Relaxed surfaces of La3Sc2Ga3O12 (Ia-3d)

Miller indices refer to the conventional cell with roughly a = 12.8 Å. A slab's termination, or an adsorbate's site, needn't be the most stable one. Unless it was free, the lattice is the bulk crystal's, which may come from another functional.

A (110) slab (24 Ga, 24 La, 96 O and 16 Sc atoms), relaxed in r2SCAN:
160
Lattice="11.1379 0 0 -3.7126 10.501 0 0 0 33.8282" pbc="T T F"
Sc 2.965 9.907 7.858
O -0.498 7.559 8.006
O 4.667 9.161 8.112
O 2.888 0.247 8.293
O 7.053 1.184 8.479
O 2.024 3.246 8.592
O -1.265 3.83 8.777
Ga -1.188 9.018 8.766
La 7.471 3.48 9.047
O 2.327 6.357 9.017
Ga 1.808 1.509 9.054
La 6.342 7.396 9.058
O -3.035 8.831 9.08
Sc 3.141 4.617 9.346
La -0.177 5.848 9.285
O 5.171 5.019 9.43
O 7.991 5.701 9.534
O 0.018 1.109 9.647
O 2.338 9.426 9.661
Ga -0.674 2.746 10.13
La 8.52 0.013 10.226
Ga 2.776 7.7 10.218
O 4.583 7.996 10.643
O 8.695 2.324 10.7
O -0.509 9.049 10.651
O 2.496 1.362 10.834
La 4.69 0.582 10.999
O 5.984 2.958 11.074
Ga 5.081 4.538 11.293
Ga 8.259 6.052 11.33
La -2.719 9.783 11.302
O 0.283 3.59 11.443
O 3.206 4.274 11.374
O 7.234 7.566 11.38
O -1.064 6.298 11.55
O 1.77 7.112 11.616
O 6.986 0.539 12.119
O 6.115 9.979 12.231
Sc 1.971 2.678 12.304
Sc 0.048 7.914 12.345
Sc 7.518 2.566 12.439
O 7.948 4.671 12.531
Sc 5.577 7.921 12.495
O 5.215 5.815 12.61
O 0.999 9.688 13.025
O 0.948 0.996 13.15
O 3.731 1.959 13.241
O -1.722 8.659 13.307
La -0.821 4.639 13.41
La 2.82 5.908 13.437
O 9.275 2.258 13.517
O 3.808 8.304 13.517
Ga 2.794 9.873 13.494
Ga 10.305 0.713 13.557
O 1.469 3.868 14.009
O 0.538 6.708 14.035
O 6.526 2.835 14.242
O 6.588 7.737 14.312
La 2.848 0.078 14.594
Ga 4.71 2.667 14.637
La 6.577 5.279 14.704
Ga -2.727 7.918 14.685
O 8.839 6.148 15.045
O 4.301 4.427 15.067
O 3.188 10.481 15.211
O 9.91 0.106 15.269
Ga 1.004 3.329 15.74
La 8.438 2.017 15.814
O -0.799 3.785 15.775
O 2.797 6.785 15.791
Ga 0.993 7.25 15.753
La 4.674 8.573 15.82
O 4.336 1.458 16.006
O -2.353 9.146 16.03
O 1.346 1.535 16.129
O 0.638 9.052 16.097
O 7.593 4.13 16.743
O 5.536 6.449 16.739
Sc 0.06 0.044 16.935
Sc 5.629 0.044 16.893
Sc -1.777 5.288 16.91
Sc 3.792 5.288 16.918
O 2.024 4.13 17.085
O -0.033 6.449 17.09
O 6.915 1.535 17.7
O 6.207 9.052 17.731
O 9.905 1.458 17.823
O 3.216 9.146 17.798
La 2.869 2.017 18.014
O 8.366 6.785 18.037
La -0.895 8.573 18.008
Ga 6.573 3.329 18.089
O 4.77 3.785 18.053
Ga 6.562 7.25 18.075
O 4.341 0.106 18.559
O -2.381 10.481 18.618
O -1.268 4.427 18.761
O 3.27 6.148 18.783
La 1.008 5.279 19.125
Ga 2.842 7.918 19.143
La 8.417 0.078 19.234
Ga -0.859 2.667 19.191
O 1.019 7.737 19.516
O 0.957 2.835 19.586
O 7.038 3.868 19.819
O 6.107 6.708 19.793
Ga 4.736 0.713 20.272
O 3.706 2.258 20.311
O -1.761 8.304 20.311
Ga -2.775 9.873 20.334
La 4.748 4.639 20.418
La 8.389 5.908 20.391
O 3.847 8.659 20.521
O 9.3 1.959 20.587
O 6.517 0.996 20.678
O 6.568 9.688 20.803
O -0.354 5.815 21.218
O 2.379 4.671 21.297
Sc 0.008 7.921 21.333
Sc 1.949 2.566 21.389
Sc 7.54 2.678 21.524
Sc 5.617 7.914 21.484
O 0.546 9.979 21.597
O 1.417 0.539 21.709
O 7.339 7.112 22.212
O 4.505 6.298 22.278
O 5.852 3.59 22.386
O 1.665 7.566 22.448
O 8.775 4.274 22.455
Ga -0.488 4.538 22.535
Ga 2.69 6.052 22.499
La 2.85 9.783 22.526
La 10.259 0.582 22.829
O 0.415 2.958 22.754
O 8.064 1.362 22.995
O 3.126 2.324 23.128
O -0.986 7.996 23.185
O 5.06 9.049 23.177
La 2.951 0.013 23.602
Ga 8.345 7.7 23.61
Ga 4.894 2.746 23.698
O 5.587 1.109 24.181
O -3.231 9.426 24.167
O 2.422 5.701 24.294
O -0.398 5.019 24.399
Sc 8.71 4.617 24.482
La 5.392 5.848 24.543
O 2.534 8.831 24.749
Ga 7.377 1.509 24.775
La 1.902 3.48 24.781
O 7.896 6.357 24.811
La 0.773 7.396 24.77
O 4.304 3.83 25.052
Ga 4.381 9.018 25.062
O 7.593 3.246 25.236
O 1.484 1.184 25.349
O 8.457 0.247 25.536
O -0.902 9.161 25.716
O 5.071 7.559 25.822
Sc -2.604 9.907 25.97
